Relaxed surfaces of ScTi3SbSn7O16 (P2/m)

Miller indices refer to the conventional cell with roughly a = 8.4 Å, b = 12.0 Å, c = 8.7 Å, beta = 89.8°. A slab's termination, or an adsorbate's site, needn't be the most stable one. Unless it was free, the lattice is the bulk crystal's, which may come from another functional.

A (12-2) slab (128 O, 8 Sb, 8 Sc, 56 Sn and 24 Ti atoms), relaxed in r2SCAN:
224
Lattice="14.8501 0 0 -5.1949 18.1038 0 0 0 29.8657" pbc="T T F"
O -0.889 11.783 7.619
O 9.043 3.411 7.673
Sn 1.102 11.441 7.741
Sb 10.875 2.866 7.811
O 4.034 5.42 8.783
O -3.222 12.69 8.756
O 8.839 14.444 8.871
O 11.568 4.11 9.205
O 5.025 8.057 9.202
Ti -1.743 11.834 9.199
O 1.618 12.913 9.19
O 9.785 17.088 9.236
Sc 8.207 2.663 9.325
O 10.254 1.779 9.405
O 6.195 2.648 9.43
Ti 3.464 6.933 9.488
O 2.495 8.784 9.561
Ti 8.306 15.987 9.594
O 0.317 10.696 9.681
O 6.363 15.423 9.817
O 7.269 17.794 9.799
O 1.621 6.412 9.907
Sn 3.902 10.322 9.889
Sn 2.363 14.713 9.871
Sn -1.392 15.164 9.884
Sn 13.837 1.301 9.952
Sn 8.675 6.05 10.043
Sn 0.552 8.313 9.972
Sn 10.182 13.399 10.033
Sn 5.302 17.33 9.968
Sn 12.465 5.799 10.101
Sn 5.949 0.636 10.248
Sn 5.124 4.376 10.271
Sn 10.369 10.032 10.299
O 6.615 5.949 10.374
O -0.967 13.022 10.41
O -3.419 15.039 10.431
Sn 1.298 4.443 10.595
O -2.504 10.586 10.585
O -2.423 17.564 10.636
O 8.871 3.95 10.666
O 7.643 8.483 10.733
Sb 6.073 13.639 10.687
Ti 5.877 7.774 10.757
Ti 0.855 12.031 10.829
O 4.112 13.912 10.796
Ti -4.149 16.866 10.805
O -0.789 4.741 10.912
O 7.823 1.258 11.023
Sc 10.804 3.123 10.957
O 4.16 6.703 11.201
O 8.982 15.756 11.277
O 4.992 9.405 11.439
O 2.487 11.305 11.4
O 0.147 0.398 11.454
O 12.63 2.325 11.524
O 1.524 13.88 11.674
O -0.857 15.824 11.825
O 11.607 4.862 11.859
O 9.106 6.679 12.016
O 5.184 0.522 12.28
O 9.988 9.468 12.277
O 6.574 14.461 12.418
Ti -1.808 17.482 12.37
Ti 13.335 3.799 12.523
O 1.785 5.211 12.518
Ti 8.247 8.405 12.455
O -0.044 11.413 12.459
Sn -2.128 11.598 12.524
Sc 3.263 12.913 12.495
O 9.929 2.236 12.636
Sb 7.965 2.404 12.638
O 5.149 12.146 12.744
Sn 2.788 7.043 12.848
O -3.482 16.686 12.837
O 0.179 3.088 12.884
O 6.499 7.556 12.882
O 2.638 1.085 12.992
Sn 7.715 16.168 13.02
O 7.456 10.063 13.123
Sn -1.175 7.403 13.208
Sn 0.268 14.811 13.246
Sn 3.659 16.461 13.188
Sn 3.881 2.722 13.31
Sn 8.699 11.751 13.297
Sn 0.574 0.985 13.402
Sn 10.307 5.742 13.44
Sn 5.344 10.102 13.371
O 1.582 16.47 13.443
O 11.611 7.385 13.524
O -0.913 5.334 13.696
Sn 1.197 10.351 13.839
O 3.849 14.454 13.784
O 7.701 0.869 13.901
Sb 6.199 5.867 13.894
O -2.309 9.887 13.88
Sn -3.754 14.782 13.866
Ti 5.847 0.001 14.02
Sn 11.32 1.321 13.97
O 12.372 3.14 14.105
Ti 0.871 4.555 14.107
O 4.253 6.146 14.093
Ti 10.735 9.035 14.135
Sc 5.71 13.595 14.114
O 2.352 12.094 14.231
O 9.041 15.044 14.168
O -0.929 17.067 14.238
O 9.125 8.018 14.342
O 5.021 1.635 14.746
O 2.443 3.557 14.725
O 9.89 10.745 14.705
O 7.494 12.674 14.844
O 1.54 6.108 15.022
O 6.591 15.225 15.141
O 4.014 17.146 15.12
O -0.855 8.036 15.161
O -0.09 10.764 15.524
O 9.964 1.714 15.628
O 6.682 6.687 15.634
O -0.007 3.738 15.697
Ti -1.701 9.747 15.731
Ti 8.382 0.677 15.846
Sc 3.324 5.187 15.752
O 4.782 12.635 15.773
Ti 8.163 14.227 15.759
O -3.338 15.642 15.761
Sn -2.286 17.461 15.895
Sn 12.788 3.999 16
Sn 7.838 8.431 16.027
O 11.343 8.894 15.985
Sb 2.836 12.915 15.972
O 1.333 17.913 15.965
O 5.185 4.327 16.082
O 9.948 13.447 16.169
O -2.577 11.396 16.342
O 7.452 2.311 16.422
Sn -1.272 13.039 16.426
Sn 3.69 8.68 16.495
Sn 8.461 17.797 16.464
Sn 8.766 3.971 16.619
Sn 0.335 7.031 16.569
Sn 5.153 16.06 16.555
Sn 5.375 2.32 16.678
O 1.579 8.718 16.742
Sn 10.209 11.379 16.657
Sn 1.319 2.614 16.845
O 6.397 17.697 16.874
O 12.517 2.095 17.028
O 2.535 11.225 16.984
Sn 6.246 11.738 17.018
O 8.855 15.694 16.982
O 3.885 6.636 17.121
Sb 1.07 16.378 17.228
O -0.895 16.546 17.229
Sn 11.163 7.183 17.342
O 7.249 13.571 17.348
Ti -4.3 14.983 17.342
O 2.46 4.321 17.448
Sc 5.771 5.868 17.371
O 9.078 7.368 17.406
Ti 0.787 10.376 17.411
Ti 10.842 1.3 17.496
O 9.045 0.156 17.586
O -0.953 9.313 17.588
O -0.072 12.103 17.85
O 9.891 2.958 18.04
O -2.572 13.92 18.006
O 7.51 4.901 18.192
O -3.596 16.457 18.342
O 14.082 0.28 18.412
O 4.042 9.377 18.426
O 6.548 7.477 18.466
O 0.053 3.025 18.589
O 4.874 12.079 18.665
O 1.212 17.524 18.842
Sc -1.769 15.658 18.908
Ti 8.179 6.751 19.036
O 9.823 14.041 18.954
Ti 13.183 1.915 19.061
O 4.923 4.87 19.07
O 1.391 10.298 19.133
Ti 3.157 11.007 19.109
O 11.457 1.218 19.229
Sb 2.962 5.143 19.179
O 0.164 14.832 19.199
O 11.538 8.196 19.281
Sn 7.736 14.338 19.27
O 12.454 3.743 19.435
O 10.001 5.76 19.456
O 2.419 12.833 19.492
Sn 8.28 0.042 19.617
Sn -1.335 8.75 19.567
Sn 3.91 14.405 19.595
Sn -1.148 5.382 19.833
Sn 0.36 12.731 19.822
Sn -3.43 12.983 19.765
Sn 3.732 1.452 19.897
Sn 8.482 10.468 19.894
Sn -4.802 17.48 19.913
O 2.671 3.359 20.049
Sn 10.427 3.617 19.982
Sn 6.672 4.068 19.995
Sn 5.133 8.46 19.977
O 7.414 12.369 19.958
O 1.766 0.988 20.067
O 8.717 8.085 20.185
Ti 0.729 2.794 20.272
O 6.539 9.998 20.305
Ti 5.57 11.849 20.377
O 2.84 16.134 20.436
Sc 0.828 16.118 20.541
O -1.219 17.003 20.461
O 14.1 1.693 20.63
O 7.417 5.868 20.675
Ti 10.777 6.947 20.667
O 4.009 10.725 20.663
O -2.534 14.672 20.661
O 0.196 4.337 20.995
O 12.256 6.091 21.109
O 5 13.362 21.083
Sn 7.932 7.341 22.125
Sb -1.841 15.916 22.055
O 9.924 6.999 22.247
O -0.008 15.37 22.192

A (011) slab (64 O, 4 Sb, 4 Sc, 28 Sn and 12 Ti atoms), relaxed in r2SCAN:
112
Lattice="8.3233 0 0 0.0291 14.85 0 0 0 29.6039" pbc="T T F"
O 1.063 3.165 7.458
O 3.171 10.524 7.521
Sn 2.579 2.075 8.394
Sn 1.708 9.412 8.508
Ti 0.166 3.792 8.86
Sn 2.984 5.838 8.866
Ti 4.082 11.146 8.912
O 0.886 5.632 8.977
O 3.324 12.939 8.958
Sb 1.401 13.284 8.971
O 7.249 2.408 9.136
O 1.469 0.409 9.15
O 5.237 9.611 9.176
O 2.909 7.895 9.25
Sn 5.48 14.18 9.646
Sn 7.518 6.776 9.706
O 5.674 12.14 9.682
O 6.939 4.838 9.776
O 1.366 2.994 10.101
O 2.954 10.357 10.206
Sc 8.32 1.292 10.444
Sn 5.624 3.307 10.399
O 7.398 14.338 10.422
Ti 4.321 8.664 10.45
O 5.149 7.005 10.576
Sn 6.935 10.675 10.611
O 3.04 5.392 10.928
O 1.341 12.811 10.885
O 6.906 2.213 11.747
O 5.451 9.643 11.722
Sn 1.558 4.36 11.972
Ti 4.311 6.274 12.117
Sn 2.735 11.724 12.083
O 0.9 0.672 12.226
O 3.319 7.985 12.157
Sc 8.255 13.671 12.175
Sn 2.986 0.878 12.397
O 5.25 4.542 12.434
Sn 1.217 8.264 12.409
O 7.224 11.874 12.475
O 1.326 10.32 12.718
O 2.88 2.945 12.76
O 5.621 7.061 13.334
O 6.797 14.621 13.388
Sb 7.033 1.715 13.636
O 3.137 5.468 13.63
Sn 5.377 9.121 13.746
O 1.146 12.792 13.693
Ti 4.25 3.85 13.842
Ti 8.284 11.19 13.893
O 5.088 2.041 14.01
O 7.487 9.437 14.011
Sn 7.013 5.818 14.264
Sn 5.469 13.206 14.262
O 1.324 7.875 14.447
O 2.915 0.468 14.453
O 5.437 4.694 15.151
O 7.058 12.138 15.157
Sn 2.912 6.806 15.342
Sn 1.368 14.194 15.34
O 3.264 3.121 15.593
O 0.894 10.576 15.593
Ti 0.097 8.822 15.711
Ti 4.102 1.312 15.762
O 7.236 7.22 15.911
Sn 3.004 10.892 15.858
Sb 1.319 3.447 15.968
O 5.244 14.545 15.974
O 1.585 5.392 16.216
O 2.76 12.951 16.27
O 5.472 2.217 16.844
O 7.056 9.692 16.886
O 1.157 8.139 17.129
O 3.102 0.62 17.169
Sn 5.366 4.284 17.207
Sn 7.164 11.748 17.195
O 7.452 4.49 17.378
Sc 0.126 6.341 17.429
O 5.062 12.027 17.447
Sn 5.647 8.288 17.521
Ti 4.071 13.738 17.487
Sn 6.794 0.802 17.632
O 1.446 2.949 17.857
O 2.93 10.369 17.882
O 7.04 7.201 18.719
O 5.341 14.62 18.675
Sn 1.446 9.338 18.993
O 3.232 13.007 19.028
Sn 2.728 1.856 19.205
Sc 0.032 3.871 19.159
O 0.984 5.675 19.182
Ti 4.061 11.349 19.154
O 5.427 9.655 19.398
O 6.986 2.168 19.503
O 1.414 0.324 19.828
O 2.707 7.872 19.922
Sn 0.863 13.237 19.898
Sn 2.901 5.833 19.958
O 3.144 10.401 20.428
O 5.472 12.117 20.354
O 1.104 2.754 20.468
O 6.883 4.753 20.454
Sb 6.98 6.728 20.633
O 5.057 7.073 20.646
O 7.495 14.38 20.627
Ti 8.186 1.37 20.744
Ti 4.299 8.866 20.692
Sn 5.397 14.175 20.737
Sn 6.673 10.601 21.096
Sn 5.773 3.087 21.21
O 7.289 1.997 22.146
O 5.21 9.489 22.083

A (120) slab (96 O, 6 Sb, 6 Sc, 42 Sn and 18 Ti atoms), relaxed in r2SCAN:
168
Lattice="8.7556 0 0 -0.0553 20.5175 0 0 0 28.7789" pbc="T T F"
O 3.347 5.469 7.429
O 3.226 15.639 7.352
O 1.491 0.414 7.47
O 1.059 10.424 7.509
Sn 3.019 17.632 7.75
Sn 7.356 2.3 7.764
O 3.335 2.765 7.81
Sn 3.059 7.5 7.792
O 3.196 12.984 7.776
O 0.84 17.73 7.853
Sn 7.538 12.556 7.954
O 0.961 7.623 8.082
Sn 7.321 6.292 8.311
Ti 4.097 14.409 8.306
Sc 0.22 19.634 8.317
Ti 4.16 4.265 8.421
Sn 7.958 16.534 8.371
Ti 0.192 9.22 8.491
Sn 2.715 11.175 8.639
Sb 2.785 1.112 8.727
O 5.876 13.395 8.839
O 7.647 0.664 8.931
O 5.947 3.253 8.89
O 7.206 8.238 8.877
O 5.269 16.114 9.046
O 5.412 5.934 9.115
O 7.603 10.865 9.116
O 7.334 18.371 9.15
O 1.418 2.126 9.81
O 3.148 7.218 9.91
O 1.288 12.244 9.863
O 3.027 17.387 9.873
O 3.421 4.421 10.125
Sn 5.845 9.368 10.114
O 0.982 9.537 10.143
O 3.386 14.57 10.068
O 1.108 19.843 10.066
Sn 1.274 14.3 10.18
Sb 5.928 19.327 10.183
Sn 1.243 4.164 10.285
Ti 4.456 16.24 10.571
Ti 4.503 6.111 10.738
Sc 8.74 0.882 10.756
Ti 8.678 11.114 10.819
Sn 5.684 13.015 10.972
Sn 5.774 2.83 11.06
O 7.829 12.794 11.24
Sn 1.537 18.06 11.201
Sn 1.605 7.729 11.256
O 7.88 2.689 11.399
O 5.397 17.818 11.419
O 5.425 7.582 11.527
O 7.152 20.121 11.514
O 5.752 4.833 11.634
O 7.266 9.977 11.561
O 5.656 15.022 11.597
O 1.356 3.821 12.323
O 1.41 14.197 12.261
O 2.956 19.126 12.337
O 2.964 8.867 12.396
O 3.369 6.24 12.469
O 0.793 11.098 12.504
O 3.298 16.472 12.504
Sn 7.178 16.062 12.634
Sn 2.986 0.695 12.701
O 0.821 0.974 12.656
Sn 7.248 5.88 12.69
Sn 2.954 10.926 12.735
Ti 8.712 2.634 13.17
Ti 4.36 7.724 13.197
Sc 8.682 12.901 13.169
Ti 4.318 18.022 13.216
Sn 2.878 4.427 13.643
Sn 7.357 9.621 13.631
Sb 2.784 14.832 13.558
Sn 7.312 19.959 13.644
O 5.198 9.452 13.836
O 5.159 19.712 13.788
O 7.262 1.53 13.931
O 5.76 16.923 13.949
O 7.728 4.181 13.955
O 5.786 6.637 14.011
O 7.55 14.433 13.962
O 7.188 11.692 14.089
O 1.513 15.838 14.69
O 2.969 0.375 14.768
O 1.028 2.831 14.824
O 1.493 5.482 14.848
O 2.94 10.606 14.83
O 1.15 13.096 14.817
O 3.503 18.077 14.943
O 3.541 7.817 14.991
Sn 5.878 2.585 15.136
Sn 1.388 7.571 15.135
Sn 1.344 17.909 15.148
Sb 5.916 12.697 15.221
Ti 0.044 4.378 15.609
Ti 4.382 9.507 15.563
Sc 0.019 14.629 15.61
Ti 4.34 19.806 15.582
Sn 5.746 16.603 16.043
Sn 1.507 1.132 16.089
O 7.935 6.037 16.123
Sn 5.77 6.316 16.078
Sn 1.522 11.468 16.145
O 5.387 0.772 16.31
O 5.402 11.057 16.275
O 7.907 16.431 16.275
O 5.744 8.403 16.442
O 5.737 18.663 16.383
O 7.399 3.19 16.456
O 7.291 13.332 16.518
O 3.004 2.179 17.145
O 3.044 12.508 17.182
O 1.434 17.552 17.218
O 1.548 7.408 17.264
O 3.276 19.947 17.252
O 0.875 4.323 17.38
O 3.303 9.712 17.36
O 0.872 14.735 17.539
Sn 7.096 19.8 17.523
Sn 7.164 9.469 17.578
Sn 2.982 4.181 17.719
Sn 3.016 14.514 17.807
Ti 4.253 0.901 18.041
Sc 0.016 6.13 18.022
Ti 0.023 16.415 17.96
Ti 4.245 11.289 18.208
Sn 7.512 2.848 18.494
Sb 2.772 8.202 18.596
Sn 7.426 13.23 18.599
O 7.718 17.992 18.636
O 5.335 2.591 18.654
O 7.592 7.686 18.713
O 5.314 12.959 18.711
Sn 2.855 18.161 18.665
O 5.673 10.142 18.906
O 7.412 15.286 18.916
O 5.552 20.311 18.869
O 7.337 4.886 18.969
O 1.366 9.158 19.629
O 3.344 1.077 19.664
O 3.432 11.415 19.733
O 1.097 16.664 19.663
O 1.109 6.348 19.848
O 2.808 3.759 19.889
O 2.825 14.134 19.94
O 1.494 19.291 19.902
Sb 5.971 5.9 20.052
Sn 5.985 16.354 20.14
Ti 8.508 18.309 20.288
Ti 4.596 2.747 20.358
Sn 0.743 10.995 20.408
Sn 1.435 0.72 20.467
Sc 8.48 7.895 20.462
Ti 4.603 13.121 20.473
O 7.739 19.907 20.697
Sn 1.162 14.973 20.825
O 7.861 9.799 20.926
O 5.421 4.247 20.969
Sn 1.399 4.712 21.015
Sn 5.682 9.897 21.029
O 5.505 14.545 21.003
Sn 5.641 20.029 20.987
O 5.409 1.543 21.35
O 7.265 6.597 21.309
O 7.641 17.105 21.27
O 5.475 11.891 21.427

A (121) slab (96 O, 6 Sb, 6 Sc, 42 Sn and 18 Ti atoms), relaxed in r2SCAN:
168
Lattice="12.0604 0 0 -0.6123 17.0267 0 0 0 27.4815" pbc="T T F"
O 11.533 4.006 7.122
Sn 9.578 10.029 7.107
O 5.752 12.452 7.285
Sn 3.472 1.085 7.407
O 10.201 11.965 7.455
Sn 10.294 5.647 7.637
Sn 4.347 13.934 7.628
Sn 9.539 13.922 8.149
O 7.842 10.432 8.177
O 3.61 3.066 8.285
O 7.803 3.265 8.404
O 1.487 11.612 8.36
O 5.391 1.067 8.46
Sc 5.813 3.061 8.492
O 5.243 5.091 8.53
Sb 3.211 4.963 8.582
O 11.185 9.839 8.576
Ti 6.501 11.575 8.636
Ti -0.259 11.716 8.582
O -0.437 13.694 8.618
O 2.106 0.395 8.711
Sn -0.427 16.827 8.681
Ti 11.709 3.328 8.754
Sn 6.253 8.445 8.899
O 11.48 6.635 9.121
O 5.439 15.067 9.108
Sn 0.537 8.464 9.357
Sn 6.323 16.948 9.354
O 10.29 4.336 9.469
O 4.145 12.926 9.496
O 11.761 1.682 9.611
O 0.917 4.287 9.593
O 5.649 10.24 9.744
O 6.984 12.769 9.901
Sb 8.376 3.478 10.232
Sn 2.471 11.87 10.233
O 9.704 14.006 10.274
O 7.819 5.385 10.425
O 6.1 3.271 10.508
O 3.577 5.185 10.534
Sc 5.689 5.358 10.526
O -0.342 11.845 10.461
Ti -0.36 13.902 10.521
O 1.563 13.768 10.629
Ti 5.471 13.806 10.591
O -0.171 15.824 10.566
Ti 11.772 5.436 10.693
O 5.827 7.439 10.696
Sn 8.712 7.247 10.808
Sn 2.445 15.711 10.757
O 6.077 0.275 11.287
O -0.306 8.825 11.276
Sn 0.881 2.193 11.508
O 0.977 6.476 11.528
O 6.781 15 11.538
Sn 4.772 1.881 11.667
O 10.407 6.372 11.726
Sn 10.541 10.522 11.675
Sn 6.685 10.769 11.692
O 4.239 14.766 11.796
O 11.728 3.938 11.914
O 5.392 12.365 11.985
Sn 8.633 13.95 12.057
Sn 2.79 5.553 12.449
O 11.374 13.889 12.454
O 5.576 5.546 12.619
Ti 5.696 7.47 12.628
O 7.703 7.531 12.587
Ti 5.524 15.89 12.637
Sc 11.47 15.982 12.636
O 3.72 7.433 12.671
Ti 11.753 7.508 12.728
O 9.333 15.885 12.717
O 1.551 16.096 12.684
O 11.764 1 12.774
O 5.46 9.44 12.873
Sb 9.119 0.634 13.019
Sn 2.927 9.357 12.952
O 5.845 2.45 13.382
O -0.39 10.957 13.424
O 4.686 0.049 13.645
Sn 6.965 4.202 13.679
O 10.458 8.572 13.664
Sn 0.681 12.762 13.671
Sn 10.767 4.265 13.811
O 0.99 8.454 13.817
Sn 4.483 12.825 13.803
O 6.762 16.978 13.837
O 11.838 6.07 14.057
O 5.603 14.576 14.099
Sn 8.521 7.67 14.53
Sb 2.329 16.392 14.462
O 5.988 7.587 14.609
O -0.315 16.027 14.707
O 9.897 0.931 14.797
Sc -0.022 1.045 14.845
O 2.115 1.142 14.764
Ti 5.924 1.137 14.845
Ti -0.305 9.518 14.754
O 7.728 9.594 14.811
O 3.745 9.496 14.894
Ti 5.753 9.557 14.853
O 5.872 11.48 14.863
O 0.075 3.138 15.028
Sn 8.658 11.474 15.033
Sn 2.816 3.077 15.425
O 6.057 4.661 15.496
O -0.28 13.089 15.567
O 7.209 2.261 15.686
Sn 4.763 6.258 15.789
Sn 0.907 6.505 15.806
O 1.041 10.655 15.756
Sn 6.677 15.146 15.814
O 4.668 2.027 15.943
O 10.472 10.55 15.953
Sn 10.567 14.834 15.974
O 11.754 8.201 16.206
O 5.371 16.752 16.194
Sn 9.003 1.316 16.724
Sn 2.736 9.78 16.673
O 5.621 9.588 16.785
Ti -0.324 11.591 16.789
O 11.619 1.202 16.916
Ti 5.977 3.221 16.891
O 9.885 3.259 16.852
O 7.871 11.841 16.948
Ti 11.808 3.125 16.96
O 11.79 5.182 17.021
Sc 5.759 11.669 16.955
O 5.348 13.755 16.973
O 3.629 11.642 17.057
O 1.744 3.021 17.208
Sn 8.977 5.156 17.249
Sb 3.072 13.549 17.25
O 4.464 4.258 17.58
O 5.799 6.787 17.738
O 10.531 12.74 17.888
O -0.313 15.345 17.87
O 7.303 4.1 17.985
O 1.158 12.69 18.012
Sn 5.125 0.079 18.127
Sn 10.911 8.562 18.124
O 6.009 1.96 18.373
O -0.031 10.391 18.36
Sn 5.195 8.581 18.583
Ti -0.261 13.699 18.728
Sn 11.875 0.2 18.8
Ti 4.947 5.452 18.846
O 9.342 16.631 18.77
O 11.885 3.333 18.863
Ti 11.707 5.311 18.9
O 0.263 7.188 18.905
Sb 8.238 12.064 18.899
O 6.205 11.936 18.951
Sc 5.635 13.966 18.989
O 6.057 15.96 19.022
O 9.961 5.415 19.122
O 3.645 13.762 19.077
O 7.838 13.961 19.196
Sn 1.91 3.105 19.333
O 3.606 6.595 19.304
Sn 1.154 11.379 19.844
Sn 7.101 3.093 19.854
O 1.247 5.062 20.027
Sn 7.976 15.941 20.074
O 5.696 4.575 20.197
Sn 1.87 6.998 20.374
O -0.085 13.02 20.36

A (021) slab (96 O, 6 Sb, 6 Sc, 42 Sn and 18 Ti atoms), relaxed in r2SCAN:
168
Lattice="8.3233 0 0 0.0581 21.2251 0 0 0 28.9888" pbc="T T F"
O 0.97 3.016 7.406
O 3.323 8.359 7.516
O 3.409 18.946 7.521
O 1.504 13.569 7.552
O 1.238 16.499 7.564
O 1.208 5.717 7.728
Sn 0.994 0.992 7.788
Sb 1.286 11.713 7.901
O 3.073 0.589 7.983
Sn 5.133 6.359 8.044
O 3.214 11.174 7.993
Sn 4.818 17.15 8.016
Sc 0.268 14.994 8.247
Sn 5.429 2.17 8.294
Ti 0.251 4.356 8.336
Sn 5.515 12.731 8.299
Ti 4.061 9.641 8.53
Sn 1.563 18.209 8.49
Ti 4.015 20.361 8.523
Sn 1.631 7.543 8.577
O 5.583 0.203 8.921
O 6.846 5.393 8.91
O 5.684 10.747 8.925
O 7.404 13.174 8.888
O 7.251 2.655 9.107
O 6.759 16.062 9.105
O 5.386 8.059 9.238
O 5.386 18.764 9.265
O 3.197 6.519 9.717
O 3.241 17.183 9.674
O 1.106 1.272 9.897
O 1.32 11.821 9.902
O 0.96 4.204 10.082
O 3.214 9.332 10.159
O 0.956 14.956 10.186
O 3.217 20.013 10.17
Sn 7.045 20.465 10.241
Sn 3.075 4.496 10.333
Sn 7.086 9.812 10.282
Sn 3.052 15.129 10.323
Ti 8.161 2.49 10.743
Sc 8.274 13.163 10.735
Ti 4.359 18.548 10.848
Ti 4.348 7.849 10.87
Sn 7.257 5.805 10.982
Sb 7.122 16.353 10.987
Sn 2.707 0.8 11.173
Sn 2.798 11.257 11.286
O 7.157 1.088 11.497
O 5.153 6.189 11.521
O 5.19 16.861 11.524
O 5.611 9.045 11.637
O 7.252 11.555 11.643
O 6.852 14.481 11.606
O 7.016 3.826 11.662
O 5.596 19.719 11.652
O 1.096 2.391 12.344
O 2.905 4.942 12.354
O 2.945 15.569 12.377
O 1.402 10.272 12.469
O 1.106 12.923 12.541
O 1.579 20.84 12.465
O 3.354 7.764 12.563
O 3.314 18.409 12.563
Sn 5.46 2.906 12.75
Sn 5.481 13.426 12.828
Sn 1.17 8.231 12.858
Sb 1.36 18.922 12.866
Ti 4.247 6.173 13.241
Ti 8.321 11.467 13.23
Sc 8.297 0.866 13.255
Ti 4.268 16.714 13.32
Sn 1.363 4.165 13.567
Sn 1.389 14.785 13.61
Sn 5.444 9.411 13.716
Sn 5.477 20.012 13.746
O 7.572 20.253 13.842
O 7.535 9.765 13.916
O 5.197 4.628 14.072
O 5.571 7.322 14.09
O 6.99 12.672 14.072
O 5.214 15.229 14.072
O 5.563 17.926 14.117
O 6.799 2.083 14.175
O 1.583 19.142 14.813
O 2.819 3.299 14.872
O 3.167 5.996 14.917
O 1.392 8.553 14.916
O 2.81 13.903 14.899
O 3.185 16.597 14.917
O 0.81 0.972 15.147
O 0.846 11.46 15.073
Sn 2.904 1.214 15.243
Sn 2.937 11.814 15.273
Sn 6.993 6.44 15.378
Sn 7.018 17.06 15.422
Ti 4.114 4.511 15.668
Ti 4.135 15.052 15.748
Sc 0.085 20.359 15.733
Ti 0.06 9.758 15.759
Sb 7.021 2.303 16.122
Sn 7.211 12.994 16.131
Sn 2.9 7.799 16.161
Sn 2.922 18.32 16.239
O 5.067 2.816 16.425
O 7.276 8.302 16.448
O 5.027 13.461 16.426
O 6.802 0.385 16.523
O 6.98 10.953 16.52
O 5.436 5.656 16.612
O 5.477 16.283 16.634
O 7.285 18.834 16.645
O 2.785 1.506 17.336
O 1.13 9.67 17.346
O 1.365 17.399 17.326
O 1.53 6.744 17.383
O 2.77 12.18 17.351
O 3.192 4.364 17.465
O 3.229 15.036 17.467
O 1.225 20.137 17.492
Sn 5.583 9.968 17.702
Sn 5.674 20.425 17.816
Sb 1.26 4.873 18.002
Sn 1.124 15.421 18.007
Ti 4.022 2.678 18.141
Ti 4.033 13.376 18.119
Ti 0.22 18.735 18.246
Sc 0.108 8.062 18.253
Sn 1.336 0.76 18.747
Sn 5.33 6.096 18.665
Sn 1.295 11.413 18.706
Sn 5.306 16.729 18.655
O 5.164 1.212 18.818
O 7.426 6.269 18.802
O 5.168 11.893 18.829
O 7.422 17.021 18.907
O 7.061 9.404 19.087
O 7.275 19.953 19.091
O 5.141 4.042 19.315
O 5.184 14.706 19.272
O 2.996 2.461 19.723
O 2.996 13.166 19.751
O 1.623 5.163 19.883
O 1.13 18.57 19.882
O 0.977 8.051 20.1
O 2.697 10.478 20.064
O 1.536 15.832 20.079
O 2.798 21.022 20.068
Sn 6.75 13.682 20.412
Ti 4.367 0.864 20.466
Sn 6.818 3.016 20.499
Ti 4.32 11.584 20.458
Sc 8.113 6.232 20.742
Sn 2.866 8.494 20.689
Ti 8.131 16.869 20.652
Sn 2.952 19.055 20.694
Sn 3.249 14.866 20.945
Sn 3.563 4.075 20.973
O 5.168 10.051 20.995
O 5.308 20.636 21.006
Sb 7.096 9.513 21.088
Sn 7.388 20.233 21.201
O 7.174 15.509 21.261
O 7.143 4.726 21.425
O 6.877 7.656 21.436
O 4.972 2.279 21.468
O 5.058 12.866 21.473
O 7.412 18.209 21.583

A (110) slab (64 O, 4 Sb, 4 Sc, 28 Sn and 12 Ti atoms), relaxed in r2SCAN:
112
Lattice="8.7556 0 0 -0.0276 14.5993 0 0 0 29.9973" pbc="T T F"
Sn 0.789 13.4 7.53
Sn 4.028 6.315 7.616
O 3.62 4.296 7.659
O 1.565 11.538 7.938
O 8.104 12.559 8.85
O 0.922 9.117 9.029
O 3.312 1.982 9.115
Ti 4.224 3.54 9.148
Ti 0.392 10.828 9.102
Sn 7.533 1.831 9.221
O 5.346 5.549 9.151
Sn 5.595 9.293 9.389
O 1.35 14.348 9.407
O 3.164 6.917 9.482
O 5.928 2.882 9.927
O 7.238 10.166 10.123
Sb 2.714 0.697 10.499
Sn 1.556 7.862 10.503
Ti 4.523 6.106 10.645
Sc 8.645 13.345 10.628
O 3.453 4.365 10.657
O 1.013 11.492 10.746
O 7.605 0.575 10.812
Sn 1.265 4.173 10.898
O 5.421 7.883 10.943
Sn 3.138 11.335 10.922
O 1.44 2.071 11.177
O 3.011 9.282 11.299
O 5.805 5.294 11.908
O 7.174 12.567 11.958
Sn 5.79 3.222 12.124
Sn 7.4 10.454 12.199
O 1.093 14.123 12.212
O 3.406 6.835 12.334
O 7.889 3.166 12.447
Sc 8.743 1.22 12.46
Ti 4.317 8.44 12.499
O 5.251 10.336 12.495
Sn 7.283 6.641 12.606
Sb 5.849 13.838 12.682
O 1.366 4.515 12.942
O 3.066 11.81 12.962
O 7.213 0.329 13.638
O 5.787 7.734 13.617
Sn 1.483 12.865 13.884
Sn 2.882 5.507 14.003
Ti 8.706 3.71 14.127
O 3.542 9.218 14.134
Ti 4.436 10.937 14.088
O 0.804 1.957 14.234
Sn 2.952 1.704 14.343
Sn 1.359 8.96 14.313
O 5.383 12.736 14.298
O 7.739 5.423 14.353
O 2.909 14.211 14.722
O 1.514 6.917 14.784
O 7.242 2.937 15.213
O 5.819 10.243 15.275
O 1.016 4.431 15.644
Sn 7.396 0.894 15.684
Sn 5.804 8.15 15.654
O 3.345 11.718 15.7
O 7.951 7.897 15.764
O 5.213 0.636 15.863
Ti 0.05 6.144 15.87
Ti 4.292 13.516 15.909
Sn 5.873 4.347 15.994
Sn 7.245 11.589 16.113
O 2.969 2.12 16.381
O 1.542 9.525 16.359
O 5.662 12.643 17.035
O 7.39 5.34 17.055
Sb 2.879 10.615 17.315
Sn 1.472 3.213 17.391
Ti 4.439 1.414 17.499
O 0.867 6.688 17.55
Sc 0.013 8.635 17.537
O 3.477 14.117 17.502
O 5.35 3.019 17.664
O 7.635 10.33 17.785
Sn 1.328 14 17.798
Sn 2.966 6.632 17.874
O 1.554 11.887 18.039
O 2.951 4.56 18.09
O 5.745 0.572 18.699
O 7.315 7.783 18.82
O 3.334 1.971 19.055
Sn 7.491 5.681 19.099
Sn 5.59 13.119 19.075
O 1.151 9.279 19.186
O 5.302 5.489 19.34
O 7.715 12.962 19.252
Ti 4.232 3.748 19.353
Sc 0.083 11.108 19.369
Sn 7.2 1.992 19.495
Sb 6.042 9.157 19.498
O 1.49 14.288 19.874
O 2.828 6.972 20.07
O 5.591 2.937 20.516
Sn 3.161 0.562 20.608
O 7.378 10.106 20.59
O 3.41 4.305 20.846
Ti 4.531 6.314 20.849
Sn 1.223 8.024 20.776
O 5.444 7.873 20.883
Ti 8.336 13.625 20.895
O 7.833 0.737 20.968
O 0.624 11.894 21.148
O 7.163 12.915 22.059
O 5.136 5.558 22.339
Sn 4.728 3.539 22.381
Sn 7.939 11.053 22.467
